Relaxed surfaces of SrBi2Ta2O9 (Cmc21)

Miller indices refer to the conventional cell with roughly a = 25.1 Å, b = 5.5 Å, c = 5.5 Å. A slab's termination, or an adsorbate's site, needn't be the most stable one. Unless it was free, the lattice is the bulk crystal's, which may come from another functional.

A (110) slab (8 Bi, 36 O, 4 Sr and 8 Ta atoms), relaxed in r2SCAN+rVV10:
56
Lattice="5.5271 0 0 0 12.7325 0 0 0 25.5053" pbc="T T F"
O 0.863 0.155 7.12
Bi 2.542 4.079 7.943
O 4.862 10.369 7.95
O 0.345 2.99 8.08
Ta 0.174 1.18 8.41
Sr 2.741 11.361 8.356
O 1.783 9.049 8.544
O 3.97 5.477 8.735
O 1.309 5.513 8.757
O 4.078 0.686 9.313
Ta 0.142 9.496 9.312
O 1.376 0.749 9.766
O 2.801 3.161 9.832
Bi 2.743 7.073 9.808
O 4.996 7.843 9.847
Bi 5.386 4.673 10.148
O 4.147 10.426 10.53
O 1.288 10.522 10.643
Ta 2.84 1.589 10.926
O 1.172 6.068 11.434
O 3.975 5.952 11.464
Sr 5.463 12.358 11.462
O 2.876 12.49 11.69
Ta 2.809 10.317 11.872
O 4.391 1.986 11.98
O 2.754 8.496 12.008
O 1.566 2.1 12.237
Bi 5.258 7.473 12.402
Bi 2.494 5.26 13.104
O 4.329 10.633 13.269
O 5.517 4.237 13.497
O 1.627 10.746 13.525
Ta 0.046 2.415 13.634
O 0.113 0.243 13.816
Sr 2.699 0.374 14.043
O 1.212 6.78 14.042
O 3.935 6.664 14.071
Ta 0.077 11.144 14.579
O 4.052 2.211 14.862
O 1.383 2.307 14.975
Bi 2.622 8.06 15.357
O 2.232 4.889 15.658
Bi 5.506 5.66 15.697
O 0.037 9.572 15.673
O 4.139 11.983 15.74
Ta 2.906 3.236 16.193
O 1.315 12.046 16.192
O 4.072 7.22 16.748
O 1.206 7.255 16.77
O 4.546 3.683 16.961
Sr 5.504 1.371 17.149
Ta 2.938 11.552 17.096
O 3.108 9.742 17.426
O 2.098 2.364 17.555
Bi 5.306 8.653 17.563
O 3.627 12.577 18.385

A (110) slab (12 Bi, 54 O, 6 Sr and 12 Ta atoms), relaxed in r2SCAN+rVV10 with the first 38 atoms held:
84
Lattice="5.5271 0 0 0 12.7325 0 0 0 30.9079" pbc="T T F"
Ta 2.855 10.385 11.848
O 2.955 8.51 11.911
O 4.392 2.027 12.189
Bi 5.208 7.549 12.322
O 1.628 2.075 12.403
O 4.392 10.658 13.103
Bi 2.445 5.183 13.184
O 1.628 10.705 13.316
O 0.192 4.223 13.595
Ta 0.092 2.348 13.657
O 0.168 0.249 13.869
O 4.013 6.665 14.019
Sr 2.825 0.299 14.094
O 1.25 6.701 14.18
Ta 0.092 10.99 14.568
O 4.219 2.243 15.013
O 1.456 2.275 15.157
Bi 2.445 8.222 15.342
O 0.192 9.266 15.307
O 2.955 4.669 15.601
Bi 5.208 5.713 15.566
O 4.219 11.66 15.751
O 1.456 11.693 15.895
Ta 2.855 2.945 16.34
O 4.013 7.234 16.728
Sr 0.062 0.904 16.814
O 1.25 7.27 16.889
O 2.932 0.954 17.039
O 2.955 9.713 17.313
Ta 2.855 11.588 17.251
O 4.392 3.23 17.592
Bi 5.208 8.753 17.724
O 1.628 3.278 17.805
O 4.392 11.861 18.505
Bi 2.445 6.386 18.586
O 1.628 11.908 18.719
O 0.192 5.426 18.997
Ta 0.092 3.551 19.06
O 0.885 0.084 7.309
O 4.855 10.2 7.83
O 0.367 2.992 8.027
Bi 2.619 4.085 8.015
Sr 2.824 11.287 8.347
Ta 0.182 1.227 8.491
O 1.809 9.015 8.531
O 4.034 5.499 8.746
O 1.354 5.51 8.784
Ta 0.163 9.516 9.273
O 4.071 0.781 9.401
Bi 2.752 7.09 9.828
O 1.344 0.944 9.916
O 5.062 7.873 9.914
O 2.858 3.232 9.965
Bi 5.423 4.714 10.203
O 4.203 10.53 10.419
O 1.38 10.603 10.523
Ta 2.879 1.626 10.997
O 4.018 5.952 11.456
O 1.214 6.084 11.473
Sr 0.011 12.328 11.509
O 2.942 12.531 11.704
O 0.179 1.405 19.204
Sr 2.775 1.608 19.399
O 3.978 7.852 19.435
O 1.255 7.984 19.452
Ta 0.115 12.31 19.911
O 4.144 3.333 20.385
O 1.439 3.405 20.489
Bi 2.659 9.222 20.705
O 0.094 10.704 20.943
O 4.107 0.259 20.992
O 2.298 6.062 20.994
Bi 5.515 6.846 21.08
O 1.307 0.422 21.507
Ta 2.927 4.419 21.634
O 4.118 8.425 22.124
O 1.271 8.437 22.162
O 4.572 4.92 22.376
Ta 2.946 12.708 22.417
Sr 0.06 2.648 22.56
Bi 5.383 9.85 22.893
O 3.131 10.943 22.881
O 2.091 3.735 23.078
O 3.648 1.119 23.599
